Relaxed surfaces of La3Au4Ge4 (Immm)

Miller indices refer to the conventional cell with roughly a = 4.4 Å, b = 4.4 Å, c = 25.4 Å. A slab's termination, or an adsorbate's site, needn't be the most stable one. Unless it was free, the lattice is the bulk crystal's, which may come from another functional.

A (114) slab with H added as an adsorbate (12 Au, 12 Ge, 1 H and 9 La atoms), relaxed in RPBE with the first 18 atoms held:
34
Lattice="6.3055 0 0 3.0289 14.5417 0 0 0 22.8468" pbc="T T F"
Ge 4.976 5.238 6.305
Ge 2.973 9.204 6.974
Au 6.554 3.333 7.187
Au 3.264 3.518 7.211
La 1.677 6.319 7.157
Au 7.838 13.32 7.404
La 6.447 10.384 7.543
Au 4.767 7.451 7.597
Ge 3.459 11.594 7.587
Ge 4.864 1.356 7.74
La 1.795 0.388 7.824
Ge 1.706 3.734 9.4
Ge 6.359 7.883 9.629
La 4.904 4.811 9.837
Au 4.752 12.046 9.851
Au 6.323 1.724 10.168
Au 3.506 1.885 10.179
La 3.277 9.076 10.173
Au 1.83 6.129 10.434
La 7.947 13.342 10.497
Ge 6.483 10.249 10.732
Ge 4.845 14.425 10.932
Ge 4.924 2.293 12.514
La 1.785 3.388 12.564
Ge 3.199 6.54 12.653
Au 8.134 10.665 12.729
La 6.477 7.72 12.85
Au 0.244 0.128 13.086
Au 3.303 0.296 13.104
Au 5.062 4.806 13.074
La 4.885 11.849 13.18
Ge 3.632 8.923 13.37
H 6.668 5.282 13.691
Ge 7.887 12.903 13.972

A (114) slab with H added as an adsorbate (12 Au, 12 Ge, 1 H and 9 La atoms), relaxed in RPBE with the first 18 atoms held:
34
Lattice="6.3055 0 0 3.0289 14.5417 0 0 0 22.8468" pbc="T T F"
Ge 4.976 5.238 6.305
Ge 2.973 9.204 6.974
Au 6.554 3.333 7.187
Au 3.264 3.518 7.211
La 1.677 6.319 7.157
Au 7.838 13.32 7.404
La 6.447 10.384 7.543
Au 4.767 7.451 7.597
Ge 3.459 11.594 7.587
Ge 4.864 1.356 7.74
La 1.795 0.388 7.824
Ge 1.706 3.734 9.4
Ge 6.359 7.883 9.629
La 4.904 4.811 9.837
Au 4.752 12.046 9.851
Au 6.323 1.724 10.168
Au 3.506 1.885 10.179
La 3.277 9.076 10.173
Au 1.813 6.115 10.498
La 7.945 13.341 10.58
Ge 6.514 10.268 10.688
Ge 4.847 14.423 10.906
La 1.742 3.298 12.521
Ge 4.963 2.317 12.659
Au 8.078 10.668 12.732
Ge 3.085 6.587 12.788
La 6.411 7.794 12.805
Au 5.018 4.881 12.937
Au 0.294 0.245 13.067
Au 3.244 0.369 13.144
La 4.849 11.856 13.095
Ge 3.582 8.976 13.4
Ge 7.913 12.998 13.868
H 8.04 12.898 15.433

A (114) slab (12 Au, 12 Ge and 9 La atoms), relaxed in RPBE with the first 18 atoms held:
33
Lattice="6.3055 0 0 3.0289 14.5417 0 0 0 22.8468" pbc="T T F"
Ge 4.976 5.238 6.305
Ge 2.973 9.204 6.974
Au 6.554 3.333 7.187
Au 3.264 3.518 7.211
La 1.677 6.319 7.157
Au 7.838 13.32 7.404
La 6.447 10.384 7.543
Au 4.767 7.451 7.597
Ge 3.459 11.594 7.587
Ge 4.864 1.356 7.74
La 1.795 0.388 7.824
Ge 1.706 3.734 9.4
Ge 6.359 7.883 9.629
La 4.904 4.811 9.837
Au 4.752 12.046 9.851
Au 6.323 1.724 10.168
Au 3.506 1.885 10.179
La 3.277 9.076 10.173
Au 1.801 6.104 10.498
La 7.952 13.339 10.504
Ge 6.496 10.263 10.718
Ge 4.848 14.42 10.945
La 1.726 3.217 12.518
Ge 4.963 2.254 12.614
Au 8.096 10.7 12.743
Ge 3.109 6.558 12.751
La 6.416 7.766 12.8
Au 5.04 4.833 12.94
Au 0.258 0.095 13.13
Au 3.267 0.286 13.157
La 4.873 11.839 13.187
Ge 3.584 8.946 13.371
Ge 7.876 12.919 14.024
